Relaxed structures from a DFT study of SiCl adsorbed on Rh(211)

They can include metastable forms and reference structures, such as a clean host or a free molecule. Learned potentials proposed many of the starting structures, and made any amorphous part.

A slab (ClRh72Si), relaxed in rev-vdW-DF2 with the first 36 atoms held:
74
Lattice="10.4379 0 0 -2.0876 10.227 0 0 0 25" pbc="T T F"
Rh 9.394 0.852 6
Rh 7.307 2.557 6
Rh 5.219 4.261 6
Rh 3.131 5.966 6
Rh 1.044 7.67 6
Rh -1.044 9.375 6
Rh 3.479 0 6.778
Rh 1.392 1.704 6.778
Rh -0.696 3.409 6.778
Rh 7.654 5.114 6.778
Rh 5.567 6.818 6.778
Rh 3.479 8.523 6.778
Rh 5.915 0.852 7.556
Rh 3.827 2.557 7.556
Rh 1.74 4.261 7.556
Rh -0.348 5.966 7.556
Rh 8.002 7.67 7.556
Rh 5.915 9.375 7.556
Rh 0 0 8.334
Rh 8.35 1.704 8.334
Rh 6.263 3.409 8.334
Rh 4.175 5.114 8.334
Rh 2.088 6.818 8.334
Rh 0 8.523 8.334
Rh 2.436 0.852 9.112
Rh 0.348 2.557 9.112
Rh 8.698 4.261 9.112
Rh 6.611 5.966 9.112
Rh 4.523 7.67 9.112
Rh 2.436 9.375 9.112
Rh 6.959 0 9.89
Rh 4.871 1.704 9.89
Rh 2.783 3.409 9.89
Rh 0.696 5.114 9.89
Rh -1.392 6.818 9.89
Rh 6.959 8.523 9.89
Rh 3.123 5.947 10.64
Rh 1.032 7.656 10.649
Rh -1.06 9.363 10.64
Rh 9.38 0.839 10.655
Rh 7.294 2.542 10.653
Rh 5.209 4.245 10.655
Rh 1.372 1.68 11.393
Rh 9.722 3.384 11.402
Rh 7.634 5.089 11.402
Rh 5.547 6.793 11.393
Rh 3.455 8.497 11.406
Rh 1.372 10.198 11.406
Rh 5.912 0.849 12.175
Rh 3.824 2.554 12.176
Rh 1.739 4.263 12.179
Rh -0.353 5.96 12.183
Rh 8.005 7.67 12.179
Rh 5.913 9.371 12.176
Rh 8.347 1.703 13.039
Rh 6.262 3.406 13.039
Rh 4.173 5.106 13.03
Rh 8.344 10.223 13.03
Rh 2.132 6.81 13.051
Rh -0.017 8.565 13.051
Rh 2.426 0.873 13.703
Rh 0.335 2.525 13.692
Rh 8.687 4.247 13.704
Rh 6.582 5.947 13.692
Rh 4.545 7.665 13.703
Rh 2.442 9.382 13.743
Rh 4.839 1.678 14.416
Rh 2.745 3.373 14.418
Rh 0.663 5.056 14.443
Rh 8.996 6.774 14.443
Rh 6.931 8.477 14.418
Rh 4.851 10.19 14.416
Si 0.829 7.407 14.943
Cl 1.413 8.123 16.811

A slab (ClRh72Si), relaxed in rev-vdW-DF2 with the first 36 atoms held:
74
Lattice="10.4379 0 0 -2.0876 10.227 0 0 0 25" pbc="T T F"
Rh 9.394 0.852 6
Rh 7.307 2.557 6
Rh 5.219 4.261 6
Rh 3.131 5.966 6
Rh 1.044 7.67 6
Rh -1.044 9.375 6
Rh 3.479 0 6.778
Rh 1.392 1.704 6.778
Rh -0.696 3.409 6.778
Rh 7.654 5.114 6.778
Rh 5.567 6.818 6.778
Rh 3.479 8.523 6.778
Rh 5.915 0.852 7.556
Rh 3.827 2.557 7.556
Rh 1.74 4.261 7.556
Rh -0.348 5.966 7.556
Rh 8.002 7.67 7.556
Rh 5.915 9.375 7.556
Rh 0 0 8.334
Rh 8.35 1.704 8.334
Rh 6.263 3.409 8.334
Rh 4.175 5.114 8.334
Rh 2.088 6.818 8.334
Rh 0 8.523 8.334
Rh 2.436 0.852 9.112
Rh 0.348 2.557 9.112
Rh 8.698 4.261 9.112
Rh 6.611 5.966 9.112
Rh 4.523 7.67 9.112
Rh 2.436 9.375 9.112
Rh 6.959 0 9.89
Rh 4.871 1.704 9.89
Rh 2.783 3.409 9.89
Rh 0.696 5.114 9.89
Rh -1.392 6.818 9.89
Rh 6.959 8.523 9.89
Rh 1.039 7.665 10.649
Rh -1.048 9.369 10.649
Rh 9.382 0.839 10.658
Rh 7.301 2.544 10.656
Rh 5.208 4.253 10.656
Rh 3.121 5.952 10.658
Rh 1.368 1.683 11.397
Rh 9.713 3.388 11.403
Rh 7.637 5.093 11.408
Rh 5.552 6.785 11.403
Rh 3.463 8.495 11.397
Rh 1.372 10.203 11.393
Rh 5.908 0.842 12.18
Rh 3.819 2.548 12.18
Rh 1.733 4.259 12.174
Rh -0.356 5.97 12.175
Rh 8.008 7.663 12.175
Rh 5.914 9.367 12.174
Rh 8.364 1.681 13.037
Rh 6.225 3.363 13.023
Rh 4.15 5.122 13.037
Rh 2.08 6.821 13.04
Rh -0.006 8.515 13.049
Rh -2.084 10.22 13.04
Rh 2.425 0.835 13.695
Rh 0.35 2.54 13.702
Rh 4.506 7.669 13.702
Rh 2.421 9.361 13.695
Rh 8.756 4.236 13.777
Rh 6.575 6.018 13.778
Rh 4.821 1.644 14.436
Rh 2.753 3.365 14.416
Rh 0.694 5.078 14.42
Rh 9.04 6.811 14.428
Rh 6.924 8.514 14.42
Rh 4.834 10.189 14.416
Si 6.857 4.137 15.084
Cl 6.471 3.653 17.054
